Relaxed structures from a DFT study of these cases:
- bis(ethylcyclopentadienyl)ruthenium adsorbed on a full inhibitor layer of acetic acid (bound by AcOH → C2H3O2* + ½ H2; 7.4 per nm²) on bare W(110)
- the reaction Ru(EtCp)2 → C14H17Ru* + H* (by C-H scission; Ru(EtCp)2 = bis(ethylcyclopentadienyl)ruthenium) at a full inhibitor layer of acetic acid (bound by AcOH → C2H3O2* + ½ H2; 7.4 per nm²) on bare W(110)
- the reaction [C2H3O2]* + Ru(EtCp)2 → EtCp* + [C2H3O2]Ru(EtCp)* (Ru(EtCp)2 = bis(ethylcyclopentadienyl)ruthenium) at a full inhibitor layer of acetic acid (bound by AcOH → C2H3O2* + ½ H2; 7.4 per nm²) on bare W(110)
- the reaction Ru(EtCp)2 → Ru(EtCp)* + EtCp* (Ru(EtCp)2 = bis(ethylcyclopentadienyl)ruthenium) at a full inhibitor layer of acetic acid (bound by AcOH → C2H3O2* + ½ H2; 7.4 per nm²) on bare W(110)
- bis(ethylcyclopentadienyl)ruthenium adsorbed on a full inhibitor layer of acetic acid (bound by AcOH → C2H3O2* + ½ H2; 7.4 per nm²), less one molecule per cell, on bare W(110)
- the reaction Ru(EtCp)2 → C14H17Ru* + H* (by C-H scission; Ru(EtCp)2 = bis(ethylcyclopentadienyl)ruthenium) at a full inhibitor layer of acetic acid (bound by AcOH → C2H3O2* + ½ H2; 7.4 per nm²), less one molecule per cell, on bare W(110)
- the reaction [C2H3O2]* + Ru(EtCp)2 → EtCp* + [C2H3O2]Ru(EtCp)* (Ru(EtCp)2 = bis(ethylcyclopentadienyl)ruthenium) at a full inhibitor layer of acetic acid (bound by AcOH → C2H3O2* + ½ H2; 7.4 per nm²), less one molecule per cell, on bare W(110)
- the reaction Ru(EtCp)2 → Ru(EtCp)* + EtCp* (Ru(EtCp)2 = bis(ethylcyclopentadienyl)ruthenium) at a full inhibitor layer of acetic acid (bound by AcOH → C2H3O2* + ½ H2; 7.4 per nm²), less one molecule per cell, on bare W(110)

They can include metastable forms and reference structures, such as a clean host or a free molecule. Learned potentials proposed many of the starting structures, and made any amorphous part.

A slab (C36H51O22RuW84), relaxed in r2SCAN+rVV10 with the first 42 atoms held:
194
Lattice="12.9382 0 0 -5.9863 11.47 0 0 0 32.5" pbc="T T F"
W 3.862 0.273 6
W 11.586 0.819 6
W 6.373 1.365 6
W 1.159 1.912 6
W 8.883 2.458 6
W 3.669 3.004 6
W -1.545 3.55 6
W 6.179 4.096 6
W 0.965 4.643 6
W 8.69 5.189 6
W 3.476 5.735 6
W -1.738 6.281 6
W 5.986 6.827 6
W 0.772 7.374 6
W 8.497 7.92 6
W 3.283 8.466 6
W -1.931 9.012 6
W 5.793 9.558 6
W 0.579 10.104 6
W -4.635 10.651 6
W 3.09 11.197 6
W 0 0 8.235
W 7.724 0.546 8.235
W 2.51 1.092 8.235
W 10.235 1.639 8.235
W 5.021 2.185 8.235
W -0.193 2.731 8.235
W 7.531 3.277 8.235
W 2.317 3.823 8.235
W 10.042 4.37 8.235
W 4.828 4.916 8.235
W -0.386 5.462 8.235
W 7.338 6.008 8.235
W 2.124 6.554 8.235
W -3.09 7.101 8.235
W 4.635 7.647 8.235
W -0.579 8.193 8.235
W 7.145 8.739 8.235
W 1.931 9.285 8.235
W -3.283 9.832 8.235
W 4.441 10.378 8.235
W -0.772 10.924 8.235
W -1.554 3.553 10.45
W -1.929 9.012 10.449
W 3.857 0.274 10.465
W 11.586 0.814 10.457
W 6.37 1.364 10.481
W 1.159 1.918 10.459
W 8.881 2.455 10.458
W 3.673 3.012 10.468
W 6.171 4.092 10.477
W 0.973 4.64 10.464
W 8.68 5.192 10.457
W 3.483 5.731 10.47
W -1.729 6.286 10.455
W 5.977 6.824 10.473
W 0.777 7.371 10.476
W 8.5 7.92 10.455
W 3.282 8.463 10.468
W 5.796 9.564 10.473
W 0.578 10.106 10.461
W -4.628 10.652 10.46
W 3.089 11.194 10.455
W -0.215 2.735 12.631
W 10.037 4.369 12.637
W 12.924 0.024 12.66
W 7.73 0.519 12.68
W 2.527 1.084 12.668
W 10.195 1.659 12.663
W 5.027 2.177 12.689
W 7.515 3.268 12.668
W 2.292 3.833 12.69
W -0.4 5.476 12.655
W 7.359 5.98 12.658
W 2.141 6.542 12.681
W -3.098 7.122 12.654
W 4.667 7.653 12.674
W -0.582 8.187 12.679
W 7.155 8.763 12.652
W 1.97 9.255 12.663
W -3.292 9.83 12.682
W 4.441 10.404 12.676
W -0.753 10.889 12.655
W 4.812 4.925 12.778
O 12.71 0.017 14.731
O 2.523 0.838 14.744
O 10.152 1.949 14.742
O -0.122 2.85 14.701
O 7.344 3.114 14.737
O 1.941 3.669 14.736
O 9.981 4.168 14.708
O 4.827 4.982 14.75
O -0.441 5.689 14.724
O 7.641 6.061 14.706
O -3.276 6.981 14.711
O 6.97 8.69 14.717
O 2.055 9.005 14.732
O -3.275 10.085 14.744
O -0.541 10.888 14.72
O 7.514 0.244 14.763
O 5.301 2.229 14.771
O 2.251 6.788 14.769
O -0.629 7.908 14.751
O 4.91 7.856 14.76
O 4.648 10.678 14.752
C 10.012 3.063 15.324
C 0.9 3.258 15.323
C 8.646 6.519 15.317
C -0.606 6.786 15.336
C 2.268 7.918 15.345
C 5.933 8.318 15.347
C -3.345 11.196 15.342
C 0.532 11.171 15.329
C 5.642 11.211 15.329
C 6.349 2.636 15.359
C 4.866 5.003 16.048
H 3.617 3.275 16.276
H 2.877 4.811 16.665
O 5.704 5.611 16.702
C 11.532 0.121 16.772
H 11.664 1.198 16.826
C 6.456 2.533 16.849
C 9.86 3.114 16.811
C 0.841 3.248 16.819
C 3.794 4.233 16.757
C 8.658 6.554 16.809
C -0.759 6.726 16.819
C 2.572 7.981 16.807
C 5.931 8.478 16.833
H 0.402 9.721 16.839
C 0.597 10.792 16.775
C -3.292 11.215 16.837
H 2.975 8.964 17.042
H 7.306 1.898 17.093
H 9.029 3.772 17.054
H -1.415 5.895 17.075
H 3.289 7.205 17.07
H 8.835 7.583 17.13
H 5.079 9.083 17.133
H 3.332 0.567 17.166
H 9.684 2.125 17.225
H 1.682 2.69 17.231
H -0.091 2.8 17.15
H 0.899 4.269 17.199
H 9.493 5.959 17.175
H 7.72 6.18 17.205
H -1.159 7.659 17.212
H 6.856 8.951 17.153
H -2.922 10.266 17.219
H 1.57 11.021 17.201
H 4.575 11.32 17.183
H -4.297 11.399 17.227
H 5.548 2.117 17.276
H 6.637 3.523 17.27
H 10.764 3.539 17.257
H 0.204 6.518 17.287
H 5.828 7.5 17.294
H -0.19 11.299 17.335
H 1.674 7.836 17.409
H 6.343 11.128 17.351
H 4.068 4.118 17.806
H 2.432 5.238 18.903
H 4.667 6.196 18.981
H -0.181 4.813 19.444
H 3.597 8.402 19.458
H 3.348 1.528 19.626
H 2.277 2.94 19.614
C 1.814 5.833 19.556
C 0.43 5.609 19.843
C 4.744 6.657 19.967
H 5.706 7.171 20.002
C 2.698 2.153 20.241
C 3.602 7.628 20.238
C 2.249 6.989 20.284
H 1.874 1.527 20.589
H 4.749 5.861 20.714
C -0.003 6.63 20.743
H 4.326 3.327 21.025
C 1.116 7.475 21.015
H -0.999 6.742 21.144
H 3.768 8.152 21.184
C 3.472 2.759 21.406
Ru 1.569 5.445 21.676
H 1.116 8.34 21.66
H 3.892 1.952 22.02
H 0.606 2.753 22.253
C 2.659 3.656 22.287
C 1.275 3.511 22.629
C 3.154 4.787 23.015
H 4.17 5.151 22.986
C 0.923 4.544 23.551
C 2.088 5.335 23.79
H -0.049 4.696 23.993
H 2.152 6.188 24.447

A slab (C36H51O22RuW84), relaxed in r2SCAN+rVV10 with the first 42 atoms held:
194
Lattice="12.9382 0 0 -5.9863 11.47 0 0 0 32.5" pbc="T T F"
W 3.862 0.273 6
W 11.586 0.819 6
W 6.373 1.365 6
W 1.159 1.912 6
W 8.883 2.458 6
W 3.669 3.004 6
W -1.545 3.55 6
W 6.179 4.096 6
W 0.965 4.643 6
W 8.69 5.189 6
W 3.476 5.735 6
W -1.738 6.281 6
W 5.986 6.827 6
W 0.772 7.374 6
W 8.497 7.92 6
W 3.283 8.466 6
W -1.931 9.012 6
W 5.793 9.558 6
W 0.579 10.104 6
W -4.635 10.651 6
W 3.09 11.197 6
W 0 0 8.235
W 7.724 0.546 8.235
W 2.51 1.092 8.235
W 10.235 1.639 8.235
W 5.021 2.185 8.235
W -0.193 2.731 8.235
W 7.531 3.277 8.235
W 2.317 3.823 8.235
W 10.042 4.37 8.235
W 4.828 4.916 8.235
W -0.386 5.462 8.235
W 7.338 6.008 8.235
W 2.124 6.554 8.235
W -3.09 7.101 8.235
W 4.635 7.647 8.235
W -0.579 8.193 8.235
W 7.145 8.739 8.235
W 1.931 9.285 8.235
W -3.283 9.832 8.235
W 4.441 10.378 8.235
W -0.772 10.924 8.235
W -1.553 3.553 10.45
W -1.928 9.012 10.45
W 3.856 0.274 10.466
W 11.587 0.814 10.458
W 6.37 1.364 10.48
W 1.159 1.918 10.459
W 8.882 2.455 10.458
W 3.673 3.012 10.469
W 6.171 4.092 10.477
W 0.973 4.64 10.464
W 8.68 5.192 10.456
W 3.483 5.73 10.471
W -1.729 6.286 10.455
W 5.977 6.824 10.473
W 0.777 7.371 10.476
W 8.5 7.92 10.456
W 3.282 8.463 10.467
W 5.796 9.564 10.472
W 0.579 10.106 10.461
W -4.628 10.653 10.46
W 3.089 11.194 10.455
W -0.215 2.735 12.632
W 10.038 4.37 12.637
W -0.013 0.025 12.66
W 7.729 0.521 12.678
W 2.529 1.084 12.671
W 10.195 1.66 12.663
W 5.026 2.176 12.687
W 7.515 3.269 12.666
W 2.292 3.833 12.691
W -0.4 5.476 12.656
W 7.359 5.98 12.658
W 2.141 6.544 12.681
W -3.097 7.121 12.653
W 4.667 7.652 12.673
W -0.581 8.186 12.68
W 7.154 8.762 12.651
W 1.971 9.257 12.663
W -3.291 9.83 12.679
W 4.442 10.404 12.676
W -0.753 10.888 12.656
W 4.813 4.925 12.779
O 12.711 0.017 14.73
O 10.147 1.95 14.741
O -0.124 2.85 14.702
O 7.34 3.115 14.734
O 1.939 3.669 14.738
O 9.979 4.169 14.708
O -0.439 5.687 14.727
O 7.64 6.066 14.706
O -3.277 6.986 14.71
O 6.97 8.69 14.716
O 2.055 9.01 14.732
O -3.269 10.079 14.738
O -0.537 10.889 14.721
O 7.516 0.25 14.761
O 2.532 0.832 14.751
O 5.297 2.231 14.765
O 4.826 4.98 14.753
O 2.247 6.793 14.767
O -0.628 7.907 14.756
O 4.908 7.859 14.756
O 4.648 10.682 14.753
C 10.005 3.064 15.323
C 0.897 3.26 15.325
C 8.642 6.531 15.316
C -0.604 6.784 15.339
C 2.261 7.921 15.346
C 5.93 8.322 15.344
C -3.335 11.187 15.343
C 0.535 11.177 15.33
C 5.642 11.216 15.329
C 6.344 2.638 15.354
C 4.857 5.008 16.051
H 3.601 3.289 16.267
H 2.875 4.824 16.688
O 5.692 5.629 16.703
C 11.53 0.134 16.769
H 11.65 1.214 16.814
C 6.44 2.542 16.844
C 9.838 3.114 16.809
C 0.831 3.26 16.822
C 3.789 4.237 16.764
C 8.647 6.58 16.807
C -0.769 6.721 16.824
C 2.551 7.972 16.811
C 5.914 8.498 16.827
H 0.411 9.738 16.85
C 0.602 10.808 16.778
C -3.282 11.171 16.837
H 8.997 3.765 17.041
H 7.292 1.914 17.102
H -0.107 2.823 17.149
H -1.497 5.948 17.061
H 3.282 7.209 17.065
H 8.908 7.591 17.125
H 2.926 8.958 17.076
H 5.057 9.106 17.105
H 3.055 0.66 17.218
H 9.664 2.125 17.223
H 1.664 2.7 17.244
H 0.895 4.283 17.193
H 9.418 5.911 17.186
H 7.68 6.279 17.194
H -1.095 7.679 17.223
H 6.834 8.975 17.155
H -2.635 10.362 17.173
H -4.288 10.988 17.225
H 1.576 11.04 17.201
H 4.577 11.327 17.185
H 5.529 2.119 17.26
H 6.608 3.535 17.262
H 10.731 3.549 17.267
H 0.173 6.427 17.292
H 5.805 7.527 17.3
H -0.183 11.319 17.336
H 1.65 7.789 17.399
H 6.347 11.158 17.353
H 4.061 4.109 17.811
H 4.584 6.176 18.643
H 2.138 5.165 19.209
H 7.111 5.134 19.308
H 7.993 3.609 19.354
H 5.163 9.318 19.476
H 5.677 2.864 19.566
C 4.049 6.278 19.577
H 8.832 5.112 19.729
C 7.886 4.58 19.843
C 2.762 5.734 19.882
H 6.547 7.323 20.145
C 5.567 9.219 20.485
H 6.497 9.791 20.538
C 5.391 3.073 20.586
C 4.543 6.948 20.742
H 3.398 2.065 20.765
C 5.804 7.746 20.829
C 4.182 2.652 21.22
Ru 4.254 4.832 21.187
C 2.454 6.062 21.238
H 4.851 9.668 21.176
C 7.523 4.414 21.313
C 6.163 3.827 21.53
H 8.268 3.773 21.801
H 7.574 5.38 21.824
H 1.553 5.794 21.769
C 3.551 6.809 21.767
H 6.219 7.665 21.838
C 4.197 3.139 22.562
C 5.414 3.862 22.751
H 3.623 7.209 22.768
H 3.427 2.985 23.302
H 5.727 4.35 23.662

A slab (C34H48O20RuW84), relaxed in r2SCAN+rVV10 with the first 42 atoms held:
187
Lattice="12.9382 0 0 -5.9863 11.47 0 0 0 32.5" pbc="T T F"
W 3.862 0.273 6
W 11.586 0.819 6
W 6.373 1.365 6
W 1.159 1.912 6
W 8.883 2.458 6
W 3.669 3.004 6
W -1.545 3.55 6
W 6.179 4.096 6
W 0.965 4.643 6
W 8.69 5.189 6
W 3.476 5.735 6
W -1.738 6.281 6
W 5.986 6.827 6
W 0.772 7.374 6
W 8.497 7.92 6
W 3.283 8.466 6
W -1.931 9.012 6
W 5.793 9.558 6
W 0.579 10.104 6
W -4.635 10.651 6
W 3.09 11.197 6
W 0 0 8.235
W 7.724 0.546 8.235
W 2.51 1.092 8.235
W 10.235 1.639 8.235
W 5.021 2.185 8.235
W -0.193 2.731 8.235
W 7.531 3.277 8.235
W 2.317 3.823 8.235
W 10.042 4.37 8.235
W 4.828 4.916 8.235
W -0.386 5.462 8.235
W 7.338 6.008 8.235
W 2.124 6.554 8.235
W -3.09 7.101 8.235
W 4.635 7.647 8.235
W -0.579 8.193 8.235
W 7.145 8.739 8.235
W 1.931 9.285 8.235
W -3.283 9.832 8.235
W 4.441 10.378 8.235
W -0.772 10.924 8.235
W 3.858 0.273 10.469
W 11.591 0.817 10.47
W 6.376 1.364 10.483
W 1.156 1.919 10.472
W 8.888 2.456 10.467
W 3.67 3.005 10.457
W -1.552 3.548 10.467
W 6.18 4.088 10.466
W 0.967 4.639 10.468
W 8.683 5.189 10.461
W 3.477 5.735 10.467
W -1.736 6.284 10.463
W 5.973 6.812 10.45
W 0.772 7.37 10.479
W 8.495 7.923 10.457
W 3.278 8.465 10.464
W -1.928 9.015 10.453
W 5.798 9.562 10.464
W 0.578 10.109 10.466
W -4.62 10.671 10.454
W 3.094 11.194 10.458
W 7.155 8.749 12.536
W 12.932 0 12.68
W 7.737 0.535 12.685
W 2.528 1.079 12.68
W 10.219 1.646 12.679
W 5.011 2.198 12.681
W -0.18 2.724 12.679
W 7.511 3.293 12.673
W 2.315 3.836 12.688
W 10.035 4.359 12.67
W 4.811 4.936 12.677
W -0.414 5.469 12.665
W 7.346 6.012 12.656
W 2.116 6.551 12.673
W -3.109 7.114 12.656
W 4.677 7.653 12.664
W -0.591 8.192 12.681
W 1.958 9.268 12.666
W -3.292 9.83 12.685
W 4.451 10.368 12.685
W -0.754 10.901 12.664
O 7.286 3.232 14.744
O 4.884 5.224 14.747
O -0.467 5.683 14.738
O -3.293 7.002 14.735
O 1.974 9.033 14.74
O -0.549 10.968 14.731
O 7.502 0.342 14.772
O 2.528 0.82 14.76
O 10.247 1.9 14.758
O 5.222 2.385 14.754
O 0.033 2.867 14.759
O 2.096 3.719 14.755
O 9.998 4.118 14.751
O 7.535 6.292 14.755
O 2.144 6.809 14.768
O 4.798 7.455 14.769
O -0.658 7.905 14.766
O -3.283 10.064 14.763
O 4.633 10.5 14.757
O 6.733 11.256 14.776
C 6.23 2.874 15.345
C 8.58 6.701 15.342
C -0.638 6.78 15.344
C 2.105 7.935 15.35
C 0.502 11.318 15.344
C 10.112 3.009 15.352
C 1.066 3.297 15.354
C 4.886 6.334 15.354
C 5.669 10.892 15.362
C -3.336 11.18 15.357
C 6.196 3.026 16.829
C 10.048 3.019 16.846
C 1.073 3.275 16.85
C 5.018 6.297 16.844
C -0.834 6.705 16.827
C 8.532 6.882 16.828
C 2.234 7.995 16.841
C 0.508 11.114 16.827
C 5.658 10.882 16.861
C -3.267 11.182 16.853
H -1.686 6.053 17.023
H 0.176 10.096 17.031
H 9.014 3.202 17.147
H 6.649 3.973 17.115
H 5.994 5.889 17.098
H 7.636 7.445 17.094
H 3.066 8.656 17.088
H 12.191 0.274 17.246
H 3.157 0.645 17.205
H 1.225 2.244 17.18
H 5.173 2.972 17.197
H 0.111 3.614 17.233
H 10.658 3.833 17.24
H 1.883 3.893 17.235
H -3.525 7.414 17.175
H -1.02 7.691 17.248
H 6.158 9.975 17.216
H -2.686 10.329 17.198
H 4.633 10.883 17.226
H 1.499 11.285 17.243
H 5.769 0.314 17.293
H 10.377 2.066 17.255
H 6.793 2.24 17.295
H 4.27 5.623 17.264
H 8.468 5.908 17.32
H 0.042 6.254 17.296
H 2.398 7.007 17.261
H 4.919 7.29 17.274
H 1.334 8.429 17.273
H -4.281 11.099 17.255
H 5.035 1.597 19.241
H 9.177 4.768 19.587
C 8.166 4.424 19.748
H 6.974 6.323 19.745
C 7 5.247 19.834
H 8.41 2.206 19.885
C 7.757 3.065 19.908
C 5.877 4.391 20.047
H 6.973 0.271 20.065
C 6.336 3.035 20.097
H 4.846 4.703 20.139
C 5.465 1.825 20.225
C 6.187 0.592 20.752
H 4.618 2.07 20.874
H -0.492 11.227 20.871
H 6.65 0.799 21.719
Ru 7.256 4.174 21.714
H 4.912 6.542 21.987
C 4.728 6.662 23.056
H 9.685 4.839 23.207
H 3.702 7.003 23.196
C 8.645 4.59 23.346
H 7.644 6.589 23.312
C 7.56 5.517 23.404
H 5.389 7.45 23.421
H 8.675 2.358 23.518
C 8.109 3.277 23.509
H 4.24 4.602 23.467
C 6.344 4.786 23.601
C 6.695 3.398 23.667
H 5.999 2.587 23.821
C 4.971 5.35 23.79
H 4.799 5.499 24.864

A slab (C34H48O20RuW84), relaxed in r2SCAN+rVV10 with the first 42 atoms held:
187
Lattice="12.9382 0 0 -5.9863 11.47 0 0 0 32.5" pbc="T T F"
W 3.862 0.273 6
W 11.586 0.819 6
W 6.373 1.365 6
W 1.159 1.912 6
W 8.883 2.458 6
W 3.669 3.004 6
W -1.545 3.55 6
W 6.179 4.096 6
W 0.965 4.643 6
W 8.69 5.189 6
W 3.476 5.735 6
W -1.738 6.281 6
W 5.986 6.827 6
W 0.772 7.374 6
W 8.497 7.92 6
W 3.283 8.466 6
W -1.931 9.012 6
W 5.793 9.558 6
W 0.579 10.104 6
W -4.635 10.651 6
W 3.09 11.197 6
W 0 0 8.235
W 7.724 0.546 8.235
W 2.51 1.092 8.235
W 10.235 1.639 8.235
W 5.021 2.185 8.235
W -0.193 2.731 8.235
W 7.531 3.277 8.235
W 2.317 3.823 8.235
W 10.042 4.37 8.235
W 4.828 4.916 8.235
W -0.386 5.462 8.235
W 7.338 6.008 8.235
W 2.124 6.554 8.235
W -3.09 7.101 8.235
W 4.635 7.647 8.235
W -0.579 8.193 8.235
W 7.145 8.739 8.235
W 1.931 9.285 8.235
W -3.283 9.832 8.235
W 4.441 10.378 8.235
W -0.772 10.924 8.235
W 3.858 0.274 10.47
W 11.591 0.816 10.469
W 6.375 1.364 10.484
W 1.157 1.919 10.472
W 8.888 2.455 10.465
W 3.671 3.005 10.46
W -1.552 3.548 10.466
W 6.179 4.088 10.466
W 0.967 4.639 10.468
W 8.684 5.19 10.462
W 3.477 5.734 10.468
W -1.736 6.284 10.463
W 5.973 6.812 10.45
W 0.772 7.37 10.479
W 8.495 7.922 10.457
W 3.278 8.465 10.464
W -1.928 9.015 10.454
W 5.798 9.561 10.463
W 0.578 10.109 10.466
W -4.62 10.671 10.454
W 3.093 11.193 10.459
W 7.154 8.748 12.535
W 12.931 0 12.679
W 7.734 0.534 12.687
W 2.529 1.082 12.683
W 10.218 1.645 12.675
W 5.014 2.199 12.691
W -0.183 2.723 12.674
W 7.514 3.292 12.667
W 2.314 3.836 12.689
W 10.037 4.36 12.669
W 4.81 4.934 12.678
W -0.415 5.47 12.664
W 7.347 6.013 12.656
W 2.117 6.552 12.674
W -3.109 7.114 12.658
W 4.677 7.653 12.663
W -0.591 8.192 12.681
W 1.958 9.269 12.667
W -3.294 9.829 12.683
W 4.45 10.366 12.684
W -0.756 10.902 12.664
O 10.243 1.895 14.747
O 7.309 3.234 14.736
O 4.89 5.225 14.743
O -0.465 5.686 14.736
O -3.294 7.001 14.74
O 1.976 9.034 14.739
O -0.556 10.969 14.729
O 7.496 0.341 14.778
O 2.516 0.816 14.762
O 5.242 2.396 14.778
O 0.018 2.877 14.753
O 2.081 3.73 14.755
O 10 4.114 14.758
O 7.536 6.284 14.757
O 2.145 6.811 14.77
O 4.798 7.455 14.763
O -0.659 7.908 14.766
O -3.294 10.06 14.76
O 4.629 10.503 14.755
O 6.725 11.267 14.776
C 10.105 3.001 15.349
C 1.039 3.331 15.348
C 8.579 6.696 15.345
C -0.636 6.783 15.344
C 0.493 11.316 15.346
C 6.258 2.887 15.351
C 4.891 6.335 15.351
C 2.111 7.937 15.351
C 5.658 10.909 15.362
C -3.359 11.173 15.357
C 10.05 2.959 16.844
C 6.253 3.068 16.836
C 1.01 3.388 16.842
C 5.019 6.299 16.838
C -0.821 6.71 16.829
C 8.525 6.884 16.831
C 2.255 8.002 16.84
C 0.485 11.109 16.828
C 5.633 10.922 16.859
C -3.323 11.176 16.852
H -1.623 6.002 17.041
H 0.144 10.092 17.025
H 9.204 2.338 17.145
H 6.833 3.953 17.092
H 5.979 5.858 17.098
H 7.651 7.486 17.086
H 3.095 8.658 17.075
H 12.196 0.295 17.238
H 3.228 0.569 17.203
H 1.129 2.375 17.238
H 10.957 2.488 17.226
H 5.235 3.163 17.208
H 0.047 3.774 17.177
H 1.822 4.011 17.21
H -3.512 7.377 17.185
H -1.065 7.688 17.24
H 6.09 10 17.234
H -2.882 10.252 17.221
H 4.605 10.973 17.214
H -4.345 11.26 17.233
H 5.744 0.31 17.29
H 6.733 2.212 17.314
H 9.944 3.958 17.261
H 4.247 5.657 17.264
H 8.414 5.916 17.328
H 0.089 6.327 17.296
H 2.42 7.017 17.267
H 4.951 7.295 17.268
H 1.362 8.446 17.28
H 1.473 11.27 17.257
H 3.455 2.534 18.208
C 3.447 2.623 19.302
H 5.417 1.74 19.531
H 1.781 5.066 19.488
H 4.094 0.582 19.633
H 2.418 2.404 19.607
C 3.766 4.038 19.671
C 2.838 5.133 19.702
C 4.399 1.596 19.899
C 5.055 4.573 19.999
H 5.974 4.01 20.06
C 3.548 6.323 20.053
C 4.92 5.975 20.237
H 3.123 7.311 20.15
H 5.717 6.653 20.501
H 4.422 1.68 20.987
H 0.613 3.661 21.078
Ru 3.703 4.883 21.68
H -0.946 3.714 21.917
C 0.129 3.59 22.054
H 0.297 2.582 22.437
H 0.42 5.645 22.642
H 2.674 2.425 22.873
C 0.68 4.646 23.003
C 2.999 3.422 23.131
C 2.163 4.584 23.199
H 5.193 3.15 23.498
C 4.336 3.805 23.462
C 3 5.682 23.58
C 4.336 5.205 23.742
H 2.668 6.7 23.721
H 0.194 4.539 23.981
H 5.193 5.795 24.026

A slab (C34H48O20RuW84), relaxed in r2SCAN+rVV10 with the first 42 atoms held:
187
Lattice="12.9382 0 0 -5.9863 11.47 0 0 0 32.5" pbc="T T F"
W 3.862 0.273 6
W 11.586 0.819 6
W 6.373 1.365 6
W 1.159 1.912 6
W 8.883 2.458 6
W 3.669 3.004 6
W -1.545 3.55 6
W 6.179 4.096 6
W 0.965 4.643 6
W 8.69 5.189 6
W 3.476 5.735 6
W -1.738 6.281 6
W 5.986 6.827 6
W 0.772 7.374 6
W 8.497 7.92 6
W 3.283 8.466 6
W -1.931 9.012 6
W 5.793 9.558 6
W 0.579 10.104 6
W -4.635 10.651 6
W 3.09 11.197 6
W 0 0 8.235
W 7.724 0.546 8.235
W 2.51 1.092 8.235
W 10.235 1.639 8.235
W 5.021 2.185 8.235
W -0.193 2.731 8.235
W 7.531 3.277 8.235
W 2.317 3.823 8.235
W 10.042 4.37 8.235
W 4.828 4.916 8.235
W -0.386 5.462 8.235
W 7.338 6.008 8.235
W 2.124 6.554 8.235
W -3.09 7.101 8.235
W 4.635 7.647 8.235
W -0.579 8.193 8.235
W 7.145 8.739 8.235
W 1.931 9.285 8.235
W -3.283 9.832 8.235
W 4.441 10.378 8.235
W -0.772 10.924 8.235
W 8.889 2.456 10.449
W 3.672 3.005 10.44
W 3.094 11.189 10.447
W 3.858 0.275 10.467
W 11.594 0.811 10.465
W 6.374 1.365 10.47
W 1.155 1.92 10.467
W -1.547 3.554 10.452
W 6.183 4.088 10.455
W 0.968 4.642 10.458
W 8.684 5.199 10.456
W 3.478 5.735 10.458
W -1.739 6.289 10.464
W 5.981 6.843 10.471
W 0.768 7.372 10.474
W 8.495 7.921 10.481
W 3.285 8.465 10.463
W -1.937 9.013 10.461
W 5.801 9.559 10.485
W 0.577 10.109 10.461
W -4.633 10.64 10.488
W 2.535 1.135 12.644
W 10.228 1.657 12.634
W 10.043 4.355 12.636
W 4.811 4.9 12.638
W 12.89 0.051 12.702
W 7.764 0.534 12.656
W 5.024 2.187 12.676
W -0.176 2.754 12.667
W 7.52 3.259 12.65
W 2.315 3.852 12.674
W -0.422 5.479 12.66
W 7.354 5.991 12.654
W 2.089 6.555 12.661
W -3.125 7.108 12.698
W 4.666 7.637 12.697
W -0.608 8.193 12.673
W 1.955 9.26 12.654
W -3.235 9.836 12.702
W 4.424 10.354 12.681
W -0.714 10.909 12.667
W 7.133 8.711 12.816
H -4.925 10.18 13.561
O 7.647 0.358 14.735
O 2.565 0.95 14.726
O 10.261 1.906 14.716
O 5.244 2.332 14.749
O 7.318 3.147 14.724
O 2.11 3.779 14.725
O 10.035 4.114 14.715
O 4.849 5.069 14.698
O -0.491 5.691 14.725
O 7.603 5.823 14.692
O 1.956 9.034 14.721
O -2.87 10.265 14.712
O 4.514 10.642 14.718
O -0.391 10.972 14.732
O 12.515 0.129 14.768
O 0.046 2.937 14.754
O -3.34 6.803 14.785
O 2.038 6.807 14.764
O 4.581 7.274 14.765
O -0.706 7.91 14.761
C 6.943 8.646 15.153
C 6.266 2.798 15.334
C 10.187 3.014 15.317
C 1.078 3.377 15.338
C 4.711 6.153 15.334
C 8.628 6.204 15.333
C -0.669 6.783 15.338
C 2.037 7.935 15.34
H 5.952 9.053 15.331
C 5.47 11.202 15.334
C 0.667 11.319 15.33
C -3.028 11.366 15.309
H 6.819 7.596 15.377
H -4 8.965 15.94
H -5.07 10.327 16.116
C 7.915 9.241 16.184
C 6.251 2.955 16.822
C 10.285 3.015 16.81
C 1.134 3.421 16.83
C 8.609 5.908 16.793
C 4.731 6.053 16.823
C -0.827 6.707 16.823
C 2.15 8.015 16.831
C 0.725 11.111 16.811
C -2.734 11.442 16.769
C 5.341 11.36 16.805
H 8.471 4.836 16.913
H 3.73 0.927 16.989
H 0.251 10.161 17.048
H 10.311 0.195 17.051
H 11.108 2.379 17.117
H 6.421 4.002 17.062
H 1.538 4.383 17.147
H 4.147 5.186 17.136
H -1.514 5.898 17.057
H 5.761 5.907 17.149
H 3 8.655 17.077
H -2.09 10.615 17.058
H 12.056 0.608 17.171
H 1.83 2.647 17.165
H 5.298 2.639 17.242
H 9.37 2.598 17.238
H 10.434 4.019 17.19
H -1.196 7.649 17.224
H 1.261 8.484 17.244
H 1.757 11.123 17.158
H 6.143 0.415 17.326
H 7.067 2.384 17.267
H 0.157 3.257 17.278
H 9.507 6.24 17.298
H 7.757 6.409 17.25
H 0.127 6.456 17.286
H 2.275 7.031 17.272
H 4.364 6.954 17.291
H 5.549 10.413 17.3
H -3.662 11.368 17.342
C 7.728 8.813 17.629
H 5.537 8.513 17.922
C 6.535 8.43 18.319
H -3.084 8.678 18.295
C -4.128 8.517 18.525
H 0.868 1.175 18.556
H 3.563 0.048 19.319
H 11.393 0.456 19.531
C 0.692 0.613 19.461
H 3.058 2.477 19.646
C 6.877 7.846 19.58
Ru 7.536 9.911 19.592
C 8.3 7.897 19.707
C 12.351 0.241 19.98
C 3.177 0.403 20.276
H 6.185 7.438 20.302
C 1.704 0.148 20.365
C 3.52 1.885 20.44
H 4.599 2.046 20.396
H 8.879 7.53 20.541
H -2.306 11.285 21.049
C 6.574 11.016 21.208
H 3.155 2.27 21.393
C -4.958 10.963 21.445
H 5.806 10.606 21.845
H -4.472 10.502 22.292
